Relaxed structures from a DFT study of SiH3Cl adsorbed on α-cristobalite SiO2(101) with 4.9 single silanols per nm²

They can include metastable forms and reference structures, such as a clean host or a free molecule. Learned potentials proposed many of the starting structures, and made any amorphous part.

A slab (ClH19O64Si33), relaxed in r2SCAN+rVV10 with the first 40 atoms held:
117
Lattice="12.8567 0 0 -2.0524 12.6918 0 0 0 25" pbc="T T F"
H 7.08 2.814 5
H 3.353 5.987 5
H -0.375 9.16 5
H 8.755 12.333 5
H 1.73 0.184 5.474
H 10.859 3.357 5.474
H 7.132 6.53 5.474
H 3.405 9.703 5.474
O 5.86 1.102 6.332
O 2.133 4.275 6.332
O 11.262 7.448 6.332
O 7.535 10.621 6.332
Si 6.589 2.542 6.355
Si 2.862 5.715 6.355
Si -0.866 8.888 6.355
Si 8.264 12.061 6.355
Si 2.254 0.294 6.843
O 9.267 0.518 6.773
Si 11.383 3.467 6.843
O 5.539 3.691 6.773
Si 7.656 6.64 6.843
O 1.812 6.864 6.773
Si 3.929 9.813 6.843
O 10.941 10.037 6.773
O 0 2.816 6.898
O 9.129 5.989 6.898
O 5.402 9.162 6.898
O 1.675 12.335 6.898
Si 5.232 0.017 7.345
O 2.383 1.84 7.29
Si 1.505 3.19 7.345
O 11.512 5.013 7.29
Si 10.634 6.363 7.345
O 7.785 8.186 7.29
Si 6.907 9.536 7.345
O 4.058 11.358 7.29
O 7.806 2.577 7.414
O 4.078 5.75 7.414
O 0.351 8.923 7.414
O 9.48 12.096 7.414
Si 9.106 1.72 7.849
O 10.409 2.674 7.864
Si 5.378 4.89 7.853
O 6.679 5.848 7.863
Si 1.651 8.065 7.851
O 2.953 9.021 7.863
Si 10.78 11.236 7.85
O -0.777 12.196 7.864
O 5.252 0.668 8.818
O 1.522 3.834 8.825
O 10.657 7.013 8.82
O 6.899 10.173 8.831
O 8.919 1.146 9.347
O 5.196 4.299 9.346
O 1.459 7.485 9.346
O 10.598 10.643 9.341
O 9.185 5.37 10.234
O 1.745 11.709 10.245
Si 4.584 0.431 10.262
O 0.088 2.2 10.288
Si 0.866 3.619 10.278
Si 9.976 6.782 10.259
O 5.477 8.55 10.323
Si 6.259 9.967 10.299
O 3.567 1.643 10.593
O -0.146 4.83 10.612
O 8.966 7.995 10.591
O 5.259 11.186 10.648
Si 9.413 1.382 10.87
Si 5.679 4.524 10.878
Si 1.954 7.706 10.874
Si 11.089 10.86 10.87
O 10.879 0.756 11.114
O 7.15 3.912 11.132
O 3.412 7.068 11.111
O -0.296 10.255 11.12
O 9.547 2.95 11.225
O 5.798 6.093 11.221
O 2.09 9.275 11.228
O -1.652 12.433 11.214
O 5.745 0.458 11.384
Si 12.427 1.112 11.372
O 2.033 3.644 11.399
Si 8.692 4.312 11.366
O 11.135 6.799 11.389
Si 4.951 7.457 11.405
O 7.451 10.004 11.394
Si 1.249 10.643 11.369
Si 3.348 2.765 11.744
Si -0.386 5.965 11.747
Si 8.752 9.113 11.747
O 8.364 0.626 11.843
O 4.63 3.745 11.836
O 0.886 6.955 11.834
O 10.043 10.087 11.831
Si 5.03 12.329 11.779
O 8.922 4.979 12.835
O 1.466 11.305 12.841
O -0.221 1.702 12.884
O 5.102 8.032 12.91
H 0.698 1.725 13.187
O 2.977 2.044 13.158
H 9.827 4.937 13.174
O -0.744 5.275 13.18
H 5.996 8.171 13.245
O 8.41 8.398 13.167
H 2.347 11.209 13.225
O 4.696 11.698 13.231
H 8.771 7.519 13.326
H 3.415 1.211 13.363
H -0.17 4.575 13.501
H 9.084 12.016 13.488
H 5.402 11.567 13.877
H 10.036 1.442 14.101
Si 10.645 0.187 14.574
Cl 7.074 11.795 15.505
H 11.678 0.428 15.601

A slab (ClH19O64Si33), relaxed in r2SCAN+rVV10 with the first 40 atoms held:
117
Lattice="12.8567 0 0 -2.0524 12.6918 0 0 0 25" pbc="T T F"
H 7.08 2.814 5
H 3.353 5.987 5
H -0.375 9.16 5
H 8.755 12.333 5
H 1.73 0.184 5.474
H 10.859 3.357 5.474
H 7.132 6.53 5.474
H 3.405 9.703 5.474
O 5.86 1.102 6.332
O 2.133 4.275 6.332
O 11.262 7.448 6.332
O 7.535 10.621 6.332
Si 6.589 2.542 6.355
Si 2.862 5.715 6.355
Si -0.866 8.888 6.355
Si 8.264 12.061 6.355
Si 2.254 0.294 6.843
O 9.267 0.518 6.773
Si 11.383 3.467 6.843
O 5.539 3.691 6.773
Si 7.656 6.64 6.843
O 1.812 6.864 6.773
Si 3.929 9.813 6.843
O 10.941 10.037 6.773
O 0 2.816 6.898
O 9.129 5.989 6.898
O 5.402 9.162 6.898
O 1.675 12.335 6.898
Si 5.232 0.017 7.345
O 2.383 1.84 7.29
Si 1.505 3.19 7.345
O 11.512 5.013 7.29
Si 10.634 6.363 7.345
O 7.785 8.186 7.29
Si 6.907 9.536 7.345
O 4.058 11.358 7.29
O 7.806 2.577 7.414
O 4.078 5.75 7.414
O 0.351 8.923 7.414
O 9.48 12.096 7.414
Si 9.106 1.72 7.849
O 10.409 2.674 7.864
Si 5.378 4.89 7.853
O 6.679 5.848 7.863
Si 1.651 8.065 7.851
O 2.953 9.02 7.864
Si 10.78 11.236 7.85
O -0.777 12.196 7.864
O 5.253 0.666 8.819
O 1.522 3.833 8.825
O 10.657 7.013 8.82
O 6.9 10.174 8.83
O 8.919 1.144 9.346
O 5.198 4.299 9.346
O 1.458 7.485 9.346
O 10.597 10.643 9.341
O 9.195 5.366 10.237
O 1.75 11.703 10.246
Si 4.589 0.426 10.264
O 0.096 2.193 10.288
Si 0.872 3.614 10.28
Si 9.982 6.78 10.261
O 5.485 8.546 10.322
Si 6.262 9.964 10.298
O 3.572 1.637 10.597
O -0.144 4.821 10.62
O 8.969 7.989 10.597
O 5.259 11.181 10.649
Si 9.417 1.378 10.868
Si 5.684 4.522 10.877
Si 1.958 7.7 10.873
Si 11.093 10.855 10.869
O 10.884 0.751 11.105
O 7.155 3.909 11.128
O 3.417 7.061 11.101
O -0.292 10.248 11.111
O 9.552 2.945 11.225
O 5.804 6.09 11.223
O 2.095 9.268 11.231
O -1.645 12.428 11.217
O 5.751 0.453 11.386
Si 12.431 1.105 11.37
O 2.04 3.64 11.4
Si 8.697 4.308 11.367
O 11.144 6.799 11.387
Si 4.954 7.453 11.403
O 7.456 10.004 11.391
Si 1.251 10.636 11.367
Si 3.355 2.761 11.746
Si 8.756 9.112 11.749
O 8.371 0.621 11.842
O 4.636 3.742 11.836
Si -0.382 5.96 11.751
O 0.894 6.947 11.834
O 10.049 10.083 11.833
Si 5.036 12.324 11.78
O 8.924 4.97 12.838
O 1.462 11.295 12.841
O -0.225 1.695 12.883
O 5.094 8.03 12.907
H 0.692 1.712 13.194
O 2.987 2.043 13.162
H 9.828 4.931 13.177
O -0.745 5.278 13.185
H 5.983 8.185 13.245
O 8.409 8.406 13.171
H 2.337 11.184 13.235
O 4.714 11.69 13.233
H 8.778 7.534 13.346
H 3.432 1.216 13.372
H -0.183 4.57 13.51
H 9.048 12.031 13.493
H 5.421 11.592 13.884
H 10.04 1.486 14.071
Si 10.633 0.231 14.566
Cl 7.053 11.882 15.535
H 11.677 0.478 15.58

A slab (ClH19O64Si33), relaxed in r2SCAN+rVV10 with the first 40 atoms held:
117
Lattice="12.8567 0 0 -2.0524 12.6918 0 0 0 25" pbc="T T F"
H 7.08 2.814 5
H 3.353 5.987 5
H -0.375 9.16 5
H 8.755 12.333 5
H 1.73 0.184 5.474
H 10.859 3.357 5.474
H 7.132 6.53 5.474
H 3.405 9.703 5.474
O 5.86 1.102 6.332
O 2.133 4.275 6.332
O 11.262 7.448 6.332
O 7.535 10.621 6.332
Si 6.589 2.542 6.355
Si 2.862 5.715 6.355
Si -0.866 8.888 6.355
Si 8.264 12.061 6.355
Si 2.254 0.294 6.843
O 9.267 0.518 6.773
Si 11.383 3.467 6.843
O 5.539 3.691 6.773
Si 7.656 6.64 6.843
O 1.812 6.864 6.773
Si 3.929 9.813 6.843
O 10.941 10.037 6.773
O 0 2.816 6.898
O 9.129 5.989 6.898
O 5.402 9.162 6.898
O 1.675 12.335 6.898
Si 5.232 0.017 7.345
O 2.383 1.84 7.29
Si 1.505 3.19 7.345
O 11.512 5.013 7.29
Si 10.634 6.363 7.345
O 7.785 8.186 7.29
Si 6.907 9.536 7.345
O 4.058 11.358 7.29
O 7.806 2.577 7.414
O 4.078 5.75 7.414
O 0.351 8.923 7.414
O 9.48 12.096 7.414
Si 1.653 8.066 7.847
Si 9.105 1.718 7.853
O 10.407 2.675 7.864
Si 5.378 4.892 7.853
O 6.679 5.848 7.863
O 2.952 9.024 7.862
Si 10.78 11.237 7.852
O -0.776 12.195 7.862
O 5.247 0.667 8.821
O 1.499 3.829 8.828
O 10.651 7.006 8.823
O 6.924 10.182 8.822
O 1.481 7.478 9.342
O 10.601 10.642 9.343
O 8.914 1.143 9.351
O 5.19 4.318 9.352
O 9.165 5.372 10.246
O 1.685 11.759 10.249
Si 4.559 0.462 10.261
O 0.026 2.232 10.304
Si 0.832 3.636 10.283
Si 9.961 6.783 10.259
O 5.444 8.555 10.253
Si 6.242 9.964 10.261
O 3.569 1.693 10.587
O -0.149 4.878 10.61
O 8.954 8.007 10.575
O 5.235 11.185 10.58
Si 9.381 1.368 10.888
Si 5.659 4.551 10.886
Si 1.945 7.748 10.868
Si 11.06 10.887 10.879
O 7.124 3.935 11.15
O 10.844 0.748 11.151
O 9.503 2.939 11.239
O 5.783 6.123 11.229
O 3.401 7.128 11.177
O 2.074 9.325 11.174
O -0.33 10.279 11.167
O -1.68 12.461 11.197
O 5.716 0.461 11.393
Si 12.389 1.135 11.4
O 2.006 3.66 11.396
Si 8.673 4.314 11.379
O 11.107 6.804 11.401
Si 4.955 7.497 11.387
O 7.399 9.983 11.394
Si 1.217 10.679 11.369
Si 3.327 2.801 11.747
Si 8.726 9.12 11.732
Si 4.993 12.297 11.735
O 8.312 0.604 11.835
O 4.6 3.793 11.844
Si -0.393 6.001 11.755
O 0.859 7.026 11.827
O 9.995 10.117 11.828
O 8.909 4.982 12.846
O -0.257 1.717 12.897
O 5.215 8.153 12.857
O 1.477 11.302 12.852
O 8.375 8.385 13.144
H 2.4 11.297 13.144
O 4.635 11.562 13.146
H 0.654 1.792 13.209
O 2.974 2.078 13.162
H 9.795 4.88 13.218
O -0.703 5.339 13.205
H 6.133 8.123 13.164
H 8.796 7.538 13.324
H 5.071 10.725 13.34
H 3.419 1.253 13.377
H 0.031 4.933 13.68
H 2.586 8.321 13.849
Cl 2.444 5.476 14.439
Si 2.001 7.448 14.883
H 0.533 7.587 14.935
H 2.601 7.74 16.202
